Relaxed point defects in Ca2Sn2O5Cl2 (I4/mmm)

Each is one defect in a periodic cell, named by the atoms that it adds and removes. Nearby atoms may have rearranged, and its site needn't be the most stable one. Unless it was free, the lattice is the bulk crystal's, which may come from another functional.

Cl in place of one Sn atom (Ca18Cl19O45Sn17, charge -2, atomic moments summing to 0.9 μB), loosely relaxed in r2SCAN+rVV10:
99
Lattice="11.5494 0 0 0 11.5494 0 5.7747 5.7747 12.2502" pbc="T T T"
O 7.549 11.544 0.016
Cl 10.888 11.515 1.213
Sn 3.854 3.873 1.898
Sn 7.656 3.863 1.911
Sn 11.516 3.882 1.915
Sn 3.849 7.671 1.899
Sn 7.656 7.679 1.912
Sn 11.516 7.657 1.918
Sn 3.829 11.545 1.893
Sn 7.609 11.545 1.938
O 3.89 1.969 2.533
O 1.937 3.909 2.527
O 1.932 7.636 2.537
O 3.888 9.572 2.536
O 7.641 1.943 2.575
O 5.76 3.875 2.622
O 9.552 3.909 2.573
O 3.871 5.772 2.62
O 7.637 5.771 2.615
O 9.554 7.636 2.575
O 5.758 7.668 2.618
O 7.639 9.597 2.575
O 9.488 11.54 2.638
O 11.491 2.08 2.662
O 11.516 5.77 2.652
O 11.49 9.466 2.667
O 2.052 11.543 2.661
O 5.726 11.546 2.663
Ca 1.838 1.844 3.829
Ca 1.844 9.701 3.838
Ca 9.663 1.897 3.923
Ca 9.654 9.644 3.932
Ca 5.733 1.935 4.015
Ca 1.923 5.768 4.001
Ca 5.754 5.773 4.041
Ca 9.582 5.77 4.024
Ca 5.731 9.606 4.013
Cl 3.837 3.848 5.132
Cl 7.677 3.85 5.146
Cl 3.837 7.696 5.134
Cl 7.676 7.694 5.145
Cl 11.549 3.902 5.191
Cl 11.548 7.647 5.184
Cl 3.895 11.546 5.213
Cl 7.663 11.546 5.155
Cl 11.531 11.546 5.182
Cl 5.763 5.77 7.22
Cl 9.6 5.771 7.171
Cl 13.54 5.77 7.208
Cl 5.787 9.578 7.19
Cl 9.605 9.596 7.161
Cl 13.499 9.592 7.178
Cl 5.784 13.51 7.19
Cl 9.607 13.49 7.162
Cl 13.499 13.495 7.18
Ca 7.717 7.703 8.247
Ca 11.559 7.692 8.208
Ca 7.707 11.544 8.207
Ca 11.565 11.543 8.166
Ca 15.398 11.543 8.2
Ca 7.717 15.388 8.244
Ca 11.559 15.394 8.207
Ca 15.41 7.692 8.272
Ca 15.409 15.401 8.273
O 7.738 5.77 9.635
O 11.557 5.768 9.599
O 11.562 9.622 9.612
O 5.777 11.545 9.603
O 9.641 11.545 9.599
O 13.482 11.543 9.63
O 11.561 13.465 9.616
O 5.793 7.7 9.696
O 9.639 7.702 9.673
O 13.481 7.689 9.678
O 7.711 9.631 9.677
O 15.404 9.619 9.666
O 7.709 13.458 9.673
O 15.403 13.47 9.666
O 5.792 15.39 9.697
O 9.637 15.387 9.672
O 13.481 15.398 9.679
O 15.422 5.771 9.779
Sn 9.655 5.769 10.343
Sn 5.781 9.642 10.336
Sn 9.651 9.636 10.316
Sn 13.472 9.628 10.322
Sn 5.781 13.447 10.335
Sn 9.648 13.453 10.316
Sn 13.471 13.459 10.322
Sn 5.827 5.77 10.357
Sn 13.453 5.769 10.359
O 6.381 5.795 12.248
O 9.715 9.735 12.226
O 13.393 9.655 12.235
O 17.248 9.791 12.241
O 9.698 13.349 12.227
O 17.266 13.344 12.243
O 13.397 13.415 12.236
O 9.933 17.309 12.236

Ca in place of one O atom (Ca19Cl18O44Sn18, charge +2), loosely relaxed in r2SCAN+rVV10:
99
Lattice="11.5494 0 0 0 11.5494 0 5.7747 5.7747 12.2502" pbc="T T T"
O 0.283 8.013 0.01
O 3.572 11.263 0.014
Sn 11.513 11.591 1.617
Sn 3.828 3.867 1.909
Sn 7.68 3.872 1.899
Sn 11.529 3.888 1.9
Sn 3.845 7.714 1.941
Sn 7.672 7.718 1.909
Sn 11.534 7.711 1.925
Sn 3.848 11.573 1.929
Sn 7.651 11.574 1.893
O 11.526 1.924 2.444
O 9.618 11.57 2.423
O 9.609 7.726 2.531
O 11.542 9.684 2.46
O 1.872 11.56 2.453
O 3.826 1.939 2.562
O 7.678 1.943 2.577
O 1.901 3.868 2.586
O 5.755 3.87 2.572
O 9.611 3.873 2.578
O 3.827 5.793 2.55
O 7.681 5.795 2.583
O 11.534 5.805 2.585
O 1.91 7.738 2.589
O 5.754 7.721 2.583
O 3.816 9.647 2.591
O 7.677 9.649 2.574
O 5.747 11.57 2.61
Ca 1.871 1.922 3.949
Ca 9.622 1.925 3.931
Ca 9.624 9.681 3.934
Ca 5.766 1.966 4.011
Ca 1.915 5.786 4.021
Ca 5.768 5.777 4.02
Ca 9.591 5.785 4.003
Ca 5.764 9.638 4.031
Ca 13.421 9.685 3.979
Cl 11.515 3.845 5.091
Cl 3.844 3.861 5.085
Cl 7.69 3.858 5.108
Cl 3.843 7.7 5.086
Cl 7.696 7.71 5.086
Cl 11.508 7.73 5.064
Cl 3.82 11.59 5.079
Cl 7.708 11.585 5.092
Cl 11.504 11.594 5.083
Cl 13.472 9.623 7.116
Cl 5.777 5.772 7.237
Cl 9.555 5.767 7.246
Cl 13.491 5.78 7.176
Cl 5.77 9.614 7.171
Cl 9.593 9.622 7.161
Cl 13.488 13.509 7.168
Cl 5.783 13.541 7.265
Cl 9.572 13.52 7.257
Ca 11.55 7.735 8.189
Ca 7.689 11.547 8.214
Ca 11.563 11.531 8.165
Ca 15.37 11.546 8.197
Ca 11.552 15.413 8.222
Ca 7.643 7.678 8.302
Ca 15.409 7.69 8.274
Ca 7.654 15.454 8.315
Ca 15.422 15.457 8.335
O 11.543 5.797 9.622
O 13.461 7.712 9.64
O 11.532 9.634 9.642
O 15.398 9.637 9.642
O 5.779 11.563 9.645
O 13.464 11.556 9.633
O 11.562 13.472 9.62
O 9.597 7.71 9.665
O 7.682 9.633 9.656
O 9.604 11.542 9.654
O 15.382 13.478 9.694
O 13.464 15.415 9.686
O 15.398 5.801 9.818
O 5.772 7.685 9.798
O 9.583 15.41 9.823
O 7.7 13.588 9.854
O 5.79 15.447 9.942
O 7.661 5.694 9.984
Sn 13.439 5.801 10.35
Sn 5.759 9.647 10.34
Sn 9.612 9.629 10.326
Sn 13.461 9.637 10.321
Sn 9.699 13.416 10.314
Sn 13.459 13.475 10.33
Sn 9.685 5.84 10.36
Sn 5.716 13.431 10.357
Sn 5.686 5.861 10.714
Ca 7.803 15.313 11.738
O 13.142 5.793 12.244
O 9.656 9.562 12.24
O 13.563 9.583 12.234
O 5.803 9.844 12.242
O 13.358 13.406 12.242
O 9.394 13.714 12.245

Ca in place of one O atom (Ca19Cl18O44Sn18, charge +4), relaxed in r2SCAN+rVV10:
99
Lattice="11.5494 0 0 0 11.5494 0 5.7747 5.7747 12.2502" pbc="T T T"
O 8.003 0.298 0.033
O 7.995 3.578 0.028
O 3.695 3.806 0.032
O 3.515 11.527 0.034
O 11.576 7.286 0.07
O 3.866 7.735 0.067
O 7.924 7.791 0.068
Ca 9.669 1.944 0.221
Sn 11.623 4.157 1.763
Sn 11.634 11.331 1.796
Sn 3.825 3.835 1.938
Sn 7.694 3.862 1.946
Sn 3.828 11.582 1.924
Sn 3.83 7.71 1.973
Sn 7.755 7.71 1.969
Sn 11.545 7.685 1.954
Sn 7.703 11.56 1.951
O 9.827 3.448 2.282
O 9.826 11.998 2.301
O 1.814 3.655 2.543
O 5.775 11.523 2.523
O 7.688 1.937 2.623
O 5.773 3.896 2.55
O 7.851 5.736 2.6
O 3.767 5.751 2.633
O 5.81 7.708 2.603
O 11.517 9.578 2.618
O 3.777 9.67 2.638
O 7.854 9.687 2.616
O 1.83 11.755 2.587
O 3.879 1.931 2.668
O 11.525 5.83 2.743
O 1.905 7.713 2.664
O 9.648 7.705 2.717
Ca 5.769 5.778 4.029
Ca 5.77 9.641 4.03
Ca 5.779 1.936 4.056
Ca 13.496 9.617 4.138
Ca 9.64 5.846 4.219
Ca 13.495 5.804 4.163
Ca 9.644 9.566 4.198
Ca 2.055 13.488 4.234
Ca 9.553 13.497 4.162
Cl 11.534 3.754 4.997
Cl 7.743 3.877 5.027
Cl 7.743 11.549 5.025
Cl 11.524 11.64 4.966
Cl 3.863 3.875 5.098
Cl 3.876 7.705 5.12
Cl 7.679 7.703 5.118
Cl 3.871 11.545 5.104
Cl 11.588 7.725 5.179
Cl 5.814 13.491 7.143
Cl 5.793 5.717 7.182
Cl 9.682 5.741 7.155
Cl 13.47 5.735 7.188
Cl 5.798 9.648 7.158
Cl 9.676 9.656 7.151
Cl 13.473 9.664 7.183
Cl 9.649 13.473 7.165
Cl 13.483 13.472 7.184
Ca 7.75 7.694 8.204
Ca 15.408 7.696 8.218
Ca 11.569 7.691 8.293
Ca 7.743 11.575 8.254
Ca 11.564 11.567 8.317
Ca 15.417 11.558 8.264
Ca 7.73 15.355 8.282
Ca 11.563 15.38 8.32
Ca 15.431 15.38 8.298
O 7.734 5.768 9.619
O 5.797 7.701 9.63
O 7.743 9.623 9.63
O 15.431 5.802 9.716
O 9.644 7.69 9.683
O 13.516 7.692 9.707
O 11.565 9.617 9.739
O 15.421 9.59 9.714
O 5.799 11.546 9.657
O 9.65 11.549 9.712
O 13.502 11.551 9.745
O 7.713 13.46 9.726
O 11.583 13.476 9.75
O 15.431 13.463 9.702
O 9.639 15.392 9.707
O 13.512 15.396 9.73
O 11.561 5.766 9.78
O 5.802 15.372 9.798
Sn 5.837 9.633 10.239
Sn 5.841 5.775 10.257
Sn 13.483 9.633 10.342
Sn 9.62 5.77 10.381
Sn 13.49 5.756 10.352
Sn 9.632 9.616 10.367
Sn 5.795 13.433 10.407
Sn 9.641 13.47 10.401
Sn 13.511 13.473 10.406
O 17.179 6.11 12.204
O 17.199 9.299 12.191

Ca in place of one O atom (Ca19Cl18O44Sn18, charge +1, atomic moments summing to 0.9 μB), loosely relaxed in r2SCAN+rVV10:
99
Lattice="11.5494 0 0 0 11.5494 0 5.7747 5.7747 12.2502" pbc="T T T"
O 0.253 8.03 0.015
O 3.587 7.962 0.001
O 3.536 11.294 0.02
Sn 11.541 11.567 1.711
Sn 3.839 3.87 1.913
Sn 7.679 3.872 1.9
Sn 11.534 3.869 1.908
Sn 3.846 7.71 1.944
Sn 7.67 7.709 1.909
Sn 11.537 7.715 1.949
Sn 7.677 11.57 1.904
Sn 3.84 11.568 1.955
O 11.539 1.948 2.547
O 9.601 7.71 2.53
O 9.6 11.563 2.533
O 3.841 1.947 2.56
O 7.676 1.947 2.575
O 1.915 3.875 2.583
O 5.76 3.875 2.587
O 9.606 3.875 2.574
O 3.838 5.793 2.563
O 7.676 5.791 2.59
O 11.537 5.797 2.583
O 1.921 7.722 2.598
O 5.755 7.711 2.586
O 3.832 9.633 2.601
O 7.673 9.635 2.573
O 11.546 9.628 2.613
O 1.926 11.553 2.616
O 5.756 11.566 2.595
Ca 1.884 1.926 3.987
Ca 9.624 1.924 3.955
Ca 5.771 1.956 4.011
Ca 1.913 5.783 4.026
Ca 5.771 5.778 4.032
Ca 9.596 5.78 4.003
Ca 5.769 9.639 4.031
Ca 9.621 9.668 3.973
Ca 13.436 9.664 4.03
Cl 3.844 3.859 5.09
Cl 7.695 3.854 5.106
Cl 11.514 3.863 5.11
Cl 3.846 7.699 5.102
Cl 7.698 7.709 5.087
Cl 11.503 7.69 5.11
Cl 3.86 11.589 5.122
Cl 7.69 11.584 5.11
Cl 11.502 11.594 5.146
Cl 13.463 5.77 7.142
Cl 5.78 9.635 7.143
Cl 13.468 9.626 7.109
Cl 5.784 5.768 7.171
Cl 9.576 5.762 7.217
Cl 9.587 9.622 7.16
Cl 5.787 13.519 7.225
Cl 9.57 13.524 7.24
Cl 13.485 13.512 7.161
Ca 11.546 7.728 8.184
Ca 15.394 7.704 8.225
Ca 11.553 11.54 8.159
Ca 15.372 11.549 8.189
Ca 7.689 11.555 8.224
Ca 11.543 15.414 8.221
Ca 7.656 7.669 8.292
Ca 15.426 15.44 8.3
Ca 7.651 15.452 8.289
O 11.541 5.79 9.632
O 13.449 7.722 9.634
O 11.533 9.644 9.626
O 15.382 9.65 9.635
O 5.771 11.56 9.642
O 13.454 11.56 9.62
O 11.552 13.473 9.622
O 15.356 5.798 9.659
O 5.755 7.736 9.658
O 9.62 7.724 9.668
O 7.692 9.64 9.668
O 9.616 11.548 9.65
O 15.371 13.469 9.69
O 13.455 15.404 9.68
O 7.704 13.553 9.841
O 5.807 15.406 9.846
O 9.577 15.404 9.831
O 7.696 5.721 9.866
Sn 9.674 5.845 10.348
Sn 13.453 5.8 10.325
Sn 5.752 9.64 10.325
Sn 9.62 9.638 10.325
Sn 13.454 9.643 10.313
Sn 5.712 13.431 10.344
Sn 9.691 13.42 10.325
Sn 13.452 13.472 10.326
Sn 5.646 5.9 10.622
Ca 7.742 15.364 11.698
O 13.229 5.798 12.237
O 9.695 9.619 12.241
O 13.527 9.609 12.23
O 5.784 9.826 12.239
O 13.329 13.388 12.24

Ca in place of one O atom (Ca19Cl18O44Sn18, charge +3, atomic moments summing to 0.7 μB), loosely relaxed in r2SCAN+rVV10:
99
Lattice="11.5494 0 0 0 11.5494 0 5.7747 5.7747 12.2502" pbc="T T T"
O 7.962 0.301 0.023
O 7.972 3.566 0.024
O 3.711 3.843 0.035
O 0.036 7.367 0.041
O 3.576 11.531 0.036
O 3.883 7.717 0.056
O 7.881 7.787 0.056
Ca 9.658 1.925 0.295
Sn 11.637 3.998 1.848
Sn 3.855 3.847 1.943
Sn 7.683 3.87 1.948
Sn 11.561 7.709 1.933
Sn 7.683 11.539 1.948
Sn 11.655 11.511 1.884
Sn 3.86 11.562 1.935
Sn 3.846 7.704 1.967
Sn 7.757 7.707 1.965
O 9.743 3.479 2.331
O 9.713 11.915 2.355
O 11.538 9.645 2.549
O 3.919 1.932 2.646
O 7.641 1.936 2.605
O 1.901 3.708 2.613
O 5.78 3.921 2.576
O 3.797 5.766 2.64
O 7.842 5.75 2.602
O 5.818 7.694 2.609
O 3.821 9.639 2.64
O 7.821 9.659 2.621
O 5.779 11.5 2.564
O 11.535 5.795 2.651
O 1.913 7.712 2.65
O 9.665 7.715 2.689
O 1.942 11.675 2.667
Ca 5.784 1.934 4.066
Ca 1.939 5.795 4.111
Ca 5.781 5.792 4.052
Ca 1.948 9.625 4.091
Ca 5.783 9.616 4.052
Ca 9.669 9.602 4.123
Ca 9.516 13.479 4.147
Ca 9.666 5.834 4.156
Ca 2.092 13.476 4.218
Cl 11.53 3.745 5.001
Cl 11.528 11.644 5.007
Cl 3.878 3.876 5.13
Cl 7.745 3.882 5.057
Cl 3.866 7.702 5.136
Cl 7.716 7.704 5.123
Cl 11.584 7.727 5.146
Cl 3.898 11.537 5.143
Cl 7.735 11.537 5.068
Cl 5.8 5.736 7.177
Cl 9.683 5.748 7.154
Cl 13.454 5.738 7.174
Cl 5.804 9.635 7.162
Cl 9.677 9.649 7.155
Cl 13.463 9.662 7.176
Cl 5.816 13.489 7.153
Cl 9.65 13.475 7.167
Cl 13.476 13.472 7.18
Ca 7.739 7.696 8.219
Ca 15.41 7.695 8.215
Ca 11.563 7.695 8.281
Ca 7.736 11.567 8.251
Ca 11.561 11.562 8.305
Ca 15.415 11.553 8.257
Ca 7.729 15.369 8.272
Ca 11.558 15.384 8.307
Ca 15.423 15.388 8.277
O 7.728 5.77 9.635
O 5.79 7.701 9.639
O 7.734 9.625 9.648
O 15.421 5.797 9.693
O 9.642 7.693 9.687
O 13.507 7.693 9.687
O 11.563 9.619 9.738
O 15.414 9.595 9.695
O 5.793 11.546 9.654
O 9.647 11.548 9.702
O 13.496 11.549 9.739
O 7.714 13.464 9.707
O 11.578 13.474 9.734
O 15.422 13.467 9.684
O 9.638 15.393 9.703
O 13.503 15.397 9.718
O 11.558 5.768 9.762
O 5.795 15.379 9.756
Sn 5.826 5.772 10.281
Sn 13.487 5.76 10.341
Sn 5.823 9.635 10.267
Sn 13.484 9.628 10.339
Sn 9.621 5.77 10.377
Sn 9.63 9.619 10.367
Sn 5.791 13.447 10.381
Sn 9.636 13.469 10.39
Sn 13.506 13.474 10.393
O 17.117 6.055 12.214
O 17.139 9.331 12.207

Ca in place of one Cl atom (Ca19Cl17O45Sn18, charge +3), loosely relaxed in r2SCAN+rVV10:
99
Lattice="11.5494 0 0 0 11.5494 0 5.7747 5.7747 12.2502" pbc="T T T"
O 11.546 3.619 0.01
O 11.55 7.927 0.009
O 3.589 11.55 0.017
O 7.949 11.553 0.012
O 11.505 11.548 0.075
Sn 11.542 3.833 1.92
Sn 3.873 3.879 1.897
Sn 7.659 3.881 1.891
Sn 3.872 7.673 1.899
Sn 7.662 7.672 1.891
Sn 11.543 7.715 1.919
Sn 3.825 11.55 1.925
Sn 7.712 11.551 1.92
Sn 11.539 11.55 1.979
O 3.865 1.937 2.544
O 7.671 1.939 2.534
O 1.93 3.873 2.538
O 9.603 3.877 2.531
O 11.544 5.774 2.548
O 1.93 7.68 2.54
O 9.605 7.675 2.531
O 3.865 9.615 2.544
O 7.672 9.614 2.533
O 5.769 11.551 2.543
O 5.767 3.861 2.622
O 3.854 5.776 2.618
O 7.677 5.776 2.613
O 5.768 7.692 2.618
O 11.541 1.899 2.798
O 11.541 9.651 2.794
O 1.885 11.551 2.8
O 9.648 11.551 2.816
Ca 2.075 2.083 3.939
Ca 9.458 2.093 3.932
Ca 2.074 9.472 3.94
Ca 9.459 9.459 3.931
Ca 5.769 1.918 3.998
Ca 1.911 5.776 3.999
Ca 9.62 5.776 3.992
Ca 5.769 9.631 3.998
Ca 5.769 5.779 4.058
Cl 3.839 3.847 5.149
Cl 7.697 3.853 5.144
Cl 11.533 3.89 5.074
Cl 3.839 7.709 5.149
Cl 7.698 7.705 5.144
Cl 11.533 7.666 5.074
Cl 7.66 11.55 5.071
Cl 3.886 11.551 5.08
Ca 11.502 11.546 5.541
Cl 9.838 9.85 6.914
Cl 13.218 9.865 6.889
Cl 9.837 13.248 6.912
Cl 13.22 13.233 6.885
Cl 5.777 5.774 7.127
Cl 13.459 5.774 7.149
Cl 9.632 5.774 7.159
Cl 5.781 9.634 7.155
Cl 5.78 13.466 7.153
Ca 3.897 3.899 8.228
Ca 7.655 3.896 8.235
Ca 3.896 7.655 8.228
Ca 7.656 7.656 8.235
Ca 3.895 11.548 8.244
Ca 11.547 3.898 8.253
Ca 11.548 7.651 8.254
Ca 7.654 11.55 8.257
Ca 11.548 11.552 8.634
O 9.609 7.693 9.599
O 13.49 7.695 9.593
O 7.696 9.61 9.6
O 15.401 9.609 9.589
O 7.696 13.49 9.599
O 15.402 13.49 9.585
O 9.608 15.405 9.598
O 13.491 15.404 9.59
O 7.679 5.775 9.675
O 15.417 5.775 9.665
O 5.774 7.682 9.671
O 11.55 9.573 9.699
O 9.575 11.551 9.713
O 13.528 11.55 9.696
O 11.549 13.529 9.701
O 5.774 15.418 9.67
O 11.549 5.773 9.765
O 5.771 11.55 9.753
Sn 13.505 5.774 10.35
Sn 5.772 9.597 10.347
Sn 9.591 9.588 10.343
Sn 13.51 9.589 10.337
Sn 5.772 13.503 10.346
Sn 9.59 13.513 10.345
Sn 13.51 13.51 10.337
Sn 5.772 5.775 10.403
Sn 9.594 5.774 10.355
O 9.644 9.614 12.243
O 13.454 9.645 12.237
O 9.644 13.481 12.245
O 13.461 13.464 12.237

Ca in place of one Sn atom (Ca19Cl18O45Sn17, charge -2), loosely relaxed in r2SCAN+rVV10:
99
Lattice="11.5494 0 0 0 11.5494 0 5.7747 5.7747 12.2502" pbc="T T T"
O 11.548 3.949 0.002
O 11.545 7.601 0.001
O 3.953 11.548 0.002
O 7.613 11.547 0.003
Sn 3.87 3.871 1.907
Sn 7.679 3.87 1.909
Sn 11.549 3.869 1.933
Sn 3.868 7.68 1.908
Sn 7.678 7.679 1.908
Sn 11.547 7.675 1.933
Sn 3.867 11.55 1.933
Sn 7.674 11.548 1.935
Ca 11.548 11.549 1.888
O 3.901 1.963 2.567
O 7.646 1.962 2.568
O 1.962 3.902 2.567
O 5.774 3.884 2.619
O 9.586 3.901 2.568
O 3.882 5.775 2.619
O 7.666 5.775 2.618
O 11.548 5.773 2.644
O 1.96 7.647 2.566
O 9.585 7.646 2.568
O 5.773 7.667 2.617
O 3.899 9.588 2.568
O 7.645 9.586 2.568
O 5.771 11.55 2.644
O 11.548 2.079 2.734
O 11.546 9.467 2.73
O 2.078 11.549 2.735
O 9.466 11.547 2.731
Ca 1.916 1.918 3.961
Ca 5.773 1.936 4.021
Ca 9.63 1.915 3.961
Ca 1.934 5.775 4.021
Ca 5.776 5.777 4.041
Ca 9.615 5.774 4.02
Ca 1.914 9.63 3.96
Ca 5.773 9.614 4.02
Ca 9.631 9.63 3.96
Cl 3.849 3.852 5.132
Cl 7.7 3.852 5.133
Cl 3.849 7.703 5.132
Cl 7.7 7.702 5.133
Cl 11.549 3.902 5.191
Cl 11.549 7.648 5.189
Cl 3.9 11.551 5.19
Cl 7.646 11.55 5.19
Cl 11.548 11.55 5.159
Cl 5.775 5.772 7.132
Cl 9.621 5.774 7.156
Cl 13.485 5.774 7.16
Cl 5.776 9.616 7.156
Cl 9.619 9.616 7.159
Cl 13.484 9.617 7.161
Cl 5.776 13.482 7.158
Cl 9.621 13.48 7.16
Cl 13.484 13.481 7.161
Ca 7.714 7.713 8.21
Ca 11.551 7.691 8.222
Ca 15.387 7.711 8.213
Ca 7.693 11.549 8.22
Ca 11.55 11.548 8.189
Ca 15.407 11.549 8.222
Ca 7.714 15.384 8.21
Ca 11.551 15.406 8.222
Ca 15.387 15.386 8.214
O 7.733 5.773 9.56
O 11.55 5.774 9.639
O 15.372 5.773 9.573
O 5.777 7.73 9.565
O 11.551 9.63 9.627
O 5.776 11.548 9.637
O 9.632 11.549 9.626
O 13.469 11.548 9.627
O 11.551 13.466 9.627
O 5.776 15.368 9.57
O 9.633 7.705 9.666
O 13.469 7.704 9.667
O 7.707 9.631 9.665
O 15.395 9.63 9.666
O 7.706 13.466 9.666
O 15.394 13.467 9.666
O 9.633 15.392 9.666
O 13.469 15.392 9.667
Sn 5.78 5.775 10.219
Sn 9.621 5.774 10.335
Sn 13.478 5.774 10.336
Sn 5.776 9.62 10.335
Sn 9.635 9.633 10.32
Sn 13.467 9.632 10.321
Sn 5.776 13.476 10.335
Sn 9.635 13.464 10.32
Sn 13.466 13.464 10.321
O 5.814 5.787 12.085
O 9.689 9.691 12.234
O 13.411 9.688 12.236
O 9.689 13.41 12.235
O 13.41 13.41 12.235

Ca in place of one Sn atom (Ca19Cl18O45Sn17, charge -1, atomic moments summing to 0.9 μB), loosely relaxed in r2SCAN+rVV10:
99
Lattice="11.5494 0 0 0 11.5494 0 5.7747 5.7747 12.2502" pbc="T T T"
Sn 3.868 3.869 1.903
Sn 7.683 3.866 1.905
Sn 11.545 3.879 1.921
Sn 3.865 7.684 1.904
Sn 7.68 7.682 1.904
Sn 11.55 7.668 1.921
Sn 3.876 11.547 1.921
Ca 11.547 11.548 1.886
Sn 7.665 11.552 1.923
O 3.892 1.958 2.572
O 7.654 1.958 2.574
O 1.956 3.895 2.572
O 5.774 3.878 2.617
O 9.591 3.894 2.575
O 3.877 5.776 2.616
O 7.672 5.775 2.616
O 11.549 5.773 2.645
O 1.956 7.655 2.573
O 5.773 7.674 2.616
O 9.591 7.655 2.573
O 3.892 9.593 2.574
O 7.653 9.593 2.573
O 5.771 11.551 2.645
O 11.55 2.08 2.726
O 11.546 9.467 2.725
O 9.465 11.547 2.725
O 2.078 11.552 2.728
Ca 1.919 1.92 4.012
Ca 9.626 1.921 4.01
Ca 1.92 9.627 4.01
Ca 9.63 9.631 4.012
Ca 5.775 1.934 4.055
Ca 1.933 5.777 4.055
Ca 5.775 5.777 4.067
Ca 9.617 5.775 4.056
Ca 5.773 9.618 4.055
Cl 3.849 3.852 5.122
Cl 7.699 3.853 5.125
Cl 3.851 7.701 5.125
Cl 7.698 7.701 5.124
Cl 11.549 11.552 5.144
Cl 11.55 3.896 5.178
Cl 11.549 7.654 5.178
Cl 3.894 11.551 5.179
Cl 7.652 11.551 5.178
Cl 5.774 5.772 7.124
Cl 9.621 5.773 7.143
Cl 13.483 5.773 7.147
Cl 5.775 9.617 7.144
Cl 9.622 9.618 7.146
Cl 13.481 9.618 7.148
Cl 5.775 13.48 7.145
Cl 9.622 13.477 7.146
Cl 13.48 13.477 7.149
Ca 7.717 7.715 8.208
Ca 11.551 7.693 8.224
Ca 15.384 7.713 8.212
Ca 7.695 11.549 8.223
Ca 11.55 11.547 8.198
Ca 15.405 11.548 8.225
Ca 7.716 15.381 8.209
Ca 11.551 15.403 8.224
Ca 15.384 15.382 8.211
O 7.732 5.774 9.558
O 11.55 5.773 9.634
O 15.372 5.772 9.57
O 5.777 7.728 9.562
O 11.551 9.628 9.627
O 5.776 11.547 9.633
O 9.631 11.548 9.626
O 13.47 11.548 9.627
O 11.55 13.467 9.626
O 5.775 15.369 9.566
O 9.632 7.705 9.663
O 13.47 7.704 9.664
O 7.707 9.63 9.663
O 15.395 9.629 9.663
O 7.707 13.467 9.662
O 15.394 13.467 9.664
O 9.632 15.392 9.662
O 13.47 15.392 9.664
Sn 5.779 5.774 10.199
Sn 9.622 5.773 10.327
Sn 13.476 5.773 10.329
Sn 5.776 9.621 10.327
Sn 9.635 9.632 10.319
Sn 13.467 9.631 10.321
Sn 5.776 13.474 10.328
Sn 9.634 13.465 10.32
Sn 13.466 13.464 10.321
O 5.812 5.783 12.076
O 9.72 5.774 12.246
O 5.773 9.713 12.246
O 9.689 9.69 12.236
O 13.412 9.687 12.237
O 9.688 13.411 12.236
O 13.41 13.411 12.237
O 17.319 13.388 12.246
O 13.397 17.32 12.248

Sn in place of one O atom (Ca18Cl18O44Sn19, charge +2), relaxed in r2SCAN+rVV10:
99
Lattice="11.5494 0 0 0 11.5494 0 5.7747 5.7747 12.2502" pbc="T T T"
O 3.966 0.025 0.012
O 3.872 3.844 0.018
O 7.769 4.024 0.013
O 11.545 4.219 0.007
O 3.812 7.634 0.009
O 7.655 11.257 0.001
Sn 9.601 9.27 0.216
Sn 11.628 11.594 1.544
Sn 3.865 3.866 1.933
Sn 7.724 3.864 1.925
Sn 11.552 3.884 1.898
Sn 11.662 7.64 1.939
Sn 3.857 7.683 1.926
Sn 3.877 11.569 1.92
Sn 7.645 11.575 1.911
Sn 7.611 7.655 1.981
O 9.633 8.009 2.1
O 9.663 11.498 2.343
O 11.555 1.913 2.406
O 11.64 9.651 2.364
O 7.715 1.928 2.549
O 7.652 9.624 2.539
O 1.926 11.582 2.473
O 3.866 1.95 2.608
O 9.643 3.827 2.62
O 1.913 3.884 2.593
O 5.811 3.884 2.607
O 3.862 5.767 2.635
O 7.802 5.787 2.631
O 1.968 7.656 2.626
O 5.746 7.657 2.623
O 3.861 9.623 2.571
O 5.767 11.574 2.647
O 11.474 5.793 2.658
Ca 1.904 1.91 3.943
Ca 9.682 1.86 3.915
Ca 9.682 9.708 3.888
Ca 5.779 1.952 4.041
Ca 1.921 9.683 3.953
Ca 1.959 5.747 4.086
Ca 5.766 5.745 4.099
Ca 5.758 9.637 4.053
Ca 9.637 5.649 4.161
Cl 7.812 7.724 4.948
Cl 11.479 7.757 4.944
Cl 7.762 11.547 5.035
Cl 11.554 11.548 5.045
Cl 3.85 3.838 5.134
Cl 7.714 3.812 5.111
Cl 11.575 3.794 5.103
Cl 3.853 7.713 5.102
Cl 3.829 11.555 5.095
Cl 5.819 9.572 7.146
Cl 9.634 9.593 7.144
Cl 13.475 9.589 7.15
Cl 5.815 5.803 7.169
Cl 9.617 5.791 7.154
Cl 13.5 5.805 7.178
Cl 5.789 13.5 7.2
Cl 9.639 13.472 7.16
Cl 13.5 13.471 7.2
Ca 7.748 11.519 8.203
Ca 11.544 11.52 8.198
Ca 15.41 11.529 8.202
Ca 11.55 15.396 8.218
Ca 7.688 7.679 8.343
Ca 11.56 7.719 8.258
Ca 15.453 7.671 8.328
Ca 7.698 15.441 8.304
Ca 15.463 15.448 8.308
O 11.563 5.771 9.634
O 5.793 11.541 9.597
O 13.493 11.544 9.643
O 9.645 7.699 9.675
O 13.495 7.699 9.725
O 7.712 9.628 9.685
O 11.574 9.627 9.678
O 15.419 9.631 9.663
O 9.646 11.541 9.654
O 7.733 13.458 9.654
O 11.549 13.466 9.669
O 15.423 13.498 9.736
O 9.641 15.396 9.678
O 13.498 15.395 9.659
O 7.697 5.778 9.795
O 15.447 5.77 9.824
O 5.788 7.689 9.844
O 5.808 15.42 9.819
Sn 13.462 5.774 10.334
Sn 13.495 9.634 10.348
Sn 5.835 13.428 10.277
Sn 9.64 13.461 10.337
Sn 13.456 13.45 10.254
Sn 9.659 5.775 10.351
Sn 9.645 9.627 10.35
Sn 5.791 9.654 10.361
Sn 5.818 5.79 10.659
O 17.123 13.561 12.235
O 13.681 13.667 12.244
